Relaxed point defects in BaPtSb (P-6m2)

Each is one defect in a periodic cell, named by the atoms that it adds and removes. Nearby atoms may have rearranged, and its site needn't be the most stable one. Unless it was free, the lattice is the bulk crystal's, which may come from another functional.

One Ba vacancy (Ba17Pt18Sb18), relaxed in r2SCAN+rVV10:
53
Lattice="0 0 9.7926 13.663 0 0 -6.8315 11.8325 0" pbc="T T T"
Ba 6.832 3.944 0
Ba -2.26 3.968 0
Ba 2.26 3.968 0
Ba -4.525 7.891 0
Ba 0 7.888 0
Ba 4.525 7.891 0
Ba -2.265 11.805 0
Ba 2.265 11.805 0
Sb 2.148 1.24 2.267
Sb 11.515 1.24 2.267
Sb 6.832 9.352 2.267
Pt 4.422 2.553 2.421
Pt 9.241 2.553 2.421
Pt -2.348 6.533 2.436
Pt 2.348 6.533 2.436
Pt 6.832 6.727 2.421
Pt 0 10.6 2.436
Sb 6.832 1.383 2.468
Sb 4.613 5.225 2.468
Sb 9.05 5.225 2.468
Sb 0 5.32 2.46
Sb -2.224 9.172 2.46
Sb 2.224 9.172 2.46
Pt 0 2.712 2.555
Pt -4.483 10.476 2.555
Pt 4.483 10.476 2.555
Ba 0 0 4.896
Ba 4.53 0.016 4.896
Ba 9.133 0.016 4.896
Ba 2.279 3.916 4.896
Ba 6.832 3.944 4.896
Ba 11.384 3.916 4.896
Ba 0 7.888 4.896
Ba 4.58 7.901 4.896
Ba 9.083 7.901 4.896
Pt 0 2.712 7.238
Pt -4.483 10.476 7.238
Pt 4.483 10.476 7.238
Sb 6.832 1.383 7.325
Sb 4.613 5.225 7.325
Sb 9.05 5.225 7.325
Sb 0 5.32 7.333
Sb -2.224 9.172 7.333
Sb 2.224 9.172 7.333
Pt 4.422 2.553 7.371
Pt 9.241 2.553 7.371
Pt -2.348 6.533 7.357
Pt 2.348 6.533 7.357
Pt 6.832 6.727 7.371
Pt 0 10.6 7.357
Sb 2.148 1.24 7.525
Sb 11.515 1.24 7.525
Sb 6.832 9.352 7.525

One Pt vacancy (Ba18Pt17Sb18), relaxed in r2SCAN+rVV10:
53
Lattice="0 0 9.7926 13.663 0 0 -6.8315 11.8325 0" pbc="T T T"
Sb 2.325 1.287 2.448
Sb 6.832 1.306 2.448
Sb 11.338 1.287 2.448
Pt 4.546 2.646 2.448
Pt 9.117 2.646 2.448
Sb 0 5.314 2.448
Sb 4.575 5.271 2.448
Sb 9.088 5.271 2.448
Pt -2.287 6.558 2.448
Pt 2.287 6.558 2.448
Pt 6.832 6.574 2.448
Sb -2.27 9.207 2.448
Sb 2.27 9.207 2.448
Sb 6.832 9.179 2.448
Pt -4.573 10.517 2.448
Pt 0 10.518 2.448
Pt 4.573 10.517 2.448
Ba 6.832 3.938 4.921
Ba 2.294 3.954 4.904
Ba 11.369 3.954 4.904
Ba -4.549 7.892 4.921
Ba 0 7.893 4.919
Ba 4.549 7.892 4.921
Ba -2.274 11.83 4.919
Ba 2.274 11.83 4.919
Ba 6.832 11.813 4.904
Sb 2.272 1.318 7.344
Sb 6.832 1.316 7.344
Sb 11.391 1.318 7.344
Pt 0 2.629 7.344
Pt 4.552 2.627 7.344
Pt 9.111 2.627 7.344
Sb 0 5.253 7.344
Sb 4.553 5.258 7.344
Sb 9.11 5.258 7.344
Pt -2.274 6.573 7.344
Pt 2.274 6.573 7.344
Pt 6.832 6.574 7.344
Sb -2.278 9.203 7.344
Sb 2.278 9.203 7.344
Sb 6.832 9.205 7.344
Pt -4.554 10.521 7.344
Pt 0 10.518 7.344
Pt 4.554 10.521 7.344
Ba 6.832 3.938 9.768
Ba 2.294 3.954 9.785
Ba 11.369 3.954 9.785
Ba -4.549 7.892 9.768
Ba 0 7.893 9.77
Ba 4.549 7.892 9.768
Ba -2.274 11.83 9.77
Ba 2.274 11.83 9.77
Ba 6.832 11.813 9.785

One Sb vacancy (Ba18Pt18Sb17), relaxed in r2SCAN+rVV10:
53
Lattice="0 0 9.7926 13.663 0 0 -6.8315 11.8325 0" pbc="T T T"
Ba 2.277 3.885 0.026
Ba 0.038 0.059 0.058
Ba 4.517 0.059 0.058
Sb 6.943 1.273 2.448
Sb 11.274 1.273 2.448
Pt 2.277 1.706 2.448
Pt -0.147 2.56 2.448
Pt 4.702 2.56 2.448
Pt 9.109 2.706 2.448
Sb 0.019 5.239 2.448
Sb 4.535 5.239 2.448
Sb 9.109 5.309 2.448
Pt -2.229 6.546 2.448
Pt 6.783 6.546 2.448
Pt 2.277 6.606 2.448
Sb -2.295 9.155 2.448
Sb 2.277 9.226 2.448
Sb 6.849 9.155 2.448
Pt -0.071 10.49 2.448
Pt 4.625 10.49 2.448
Ba 0.038 0.059 4.839
Ba 4.517 0.059 4.839
Ba 2.277 3.885 4.871
Ba 6.845 3.938 4.938
Ba 11.373 3.938 4.938
Ba -0.001 7.889 4.92
Ba 4.555 7.889 4.92
Ba 9.109 7.863 4.949
Ba 2.277 11.798 4.968
Sb 2.277 1.297 7.345
Sb 6.807 1.299 7.345
Sb 11.41 1.299 7.345
Pt 0.009 2.636 7.345
Pt 4.546 2.636 7.345
Pt 9.109 2.605 7.345
Sb 9.109 5.247 7.345
Sb 0.001 5.257 7.345
Sb 4.554 5.257 7.345
Pt 2.277 6.541 7.345
Pt -2.281 6.587 7.345
Pt 6.835 6.587 7.345
Sb -2.27 9.23 7.345
Sb 2.277 9.172 7.345
Sb 6.824 9.23 7.345
Pt -4.554 10.506 7.345
Pt 0.01 10.514 7.345
Pt 4.544 10.514 7.345
Ba 9.109 7.863 9.741
Ba 2.277 11.798 9.721
Ba 6.845 3.938 9.751
Ba 11.373 3.938 9.751
Ba -0.001 7.889 9.77
Ba 4.555 7.889 9.77
